Relaxed structures: In0.3125Ga0.6875As0.75Sb0.25/In0.875Ga0.125As on InP(001)

Each layer is strained to the substrate's lattice, and an alloy is one quasirandom cell.

A superlattice of the two layers (As42Ga18In30Sb6), relaxed in r2SCAN:
96
Lattice="8.3226 0 0 0 8.3226 0 0 0 36.3257" pbc="T T T"
Ga 4.163 0.004 0.667
Ga 4.091 4.14 0.68
Ga 0.07 4.168 0.692
In 8.295 8.302 0.688
As 2.191 0.019 2.073
As 2.092 4.128 2.099
Sb 6.226 4.221 2.201
As 6.103 8.256 2.159
In 2.201 6.261 3.612
In 2.128 2.041 3.709
Ga 6.092 6.364 3.698
In 6.2 1.958 3.797
Sb 8.242 6.391 5.156
As 0.025 1.893 5.262
As 4.219 6.298 5.288
As 4.142 2.048 5.387
In 8.31 4.079 6.625
Ga 4.18 4.192 6.606
Ga 4.161 8.321 6.796
Ga 0.004 0.045 6.858
As 2.093 0.005 8.205
As 6.233 0.018 8.222
Sb 2.18 4.173 8.254
Sb 6.145 4.159 8.279
Ga 2.123 1.971 9.689
Ga 6.206 1.982 9.709
Ga 2.107 6.366 9.68
Ga 6.219 6.353 9.692
As 0.004 2.095 11.017
As 0.013 6.236 10.999
As 4.163 2.001 11.101
As 4.151 6.322 11.087
Ga 4.1 4.157 12.344
Ga 0.063 4.177 12.351
Ga 4.167 0.002 12.552
In 8.292 8.311 12.61
As 2.094 4.142 13.746
Sb 6.227 4.224 13.866
As 2.203 0.023 13.976
As 6.093 8.256 14.073
In 2.209 6.174 15.392
In 2.127 2.151 15.476
Ga 6.092 6.271 15.493
In 6.203 2.057 15.592
Sb 8.25 6.259 16.929
As 0.037 2.079 17.035
As 4.218 6.128 17.073
As 4.131 2.198 17.162
In 8.314 4.112 18.639
Ga 4.177 4.174 18.603
In 4.148 8.307 18.567
In 0.023 0.061 18.658
As 6.222 0.018 20.15
As 6.138 4.146 20.088
As 2.189 4.161 20.076
As 2.11 0.012 20.191
In 2.123 2.116 21.732
In 6.206 2.097 21.71
In 2.097 6.215 21.693
In 6.229 6.227 21.668
As 8.316 6.232 23.231
As 4.182 2.085 23.333
As 8.308 2.091 23.262
As 4.172 6.24 23.259
In 8.297 4.179 24.83
In 8.297 8.305 24.832
In 4.19 4.192 24.857
In 4.185 8.294 24.851
As 2.076 4.163 26.359
As 2.083 8.321 26.376
As 6.25 4.26 26.455
As 6.235 8.22 26.471
In 2.103 2.091 27.926
In 6.229 2.09 27.919
In 2.097 6.232 27.928
Ga 6.231 6.226 27.927
As 0.001 2.07 29.448
As 4.261 6.159 29.428
As 8.224 6.243 29.354
As 4.17 2.162 29.52
Ga 4.183 4.18 30.912
In 8.309 4.183 30.953
In 4.195 8.3 30.968
In 8.292 8.292 30.97
As 2.199 4.18 32.37
As 6.128 4.166 32.403
As 2.081 8.308 32.49
As 6.245 8.313 32.574
In 2.112 2.114 33.998
In 6.214 2.138 34.043
In 2.126 6.209 34.015
In 6.199 6.178 34.064
As 4.153 2.079 35.64
As 0.01 2.189 35.57
As 0.021 6.12 35.552
As 4.14 6.228 35.671
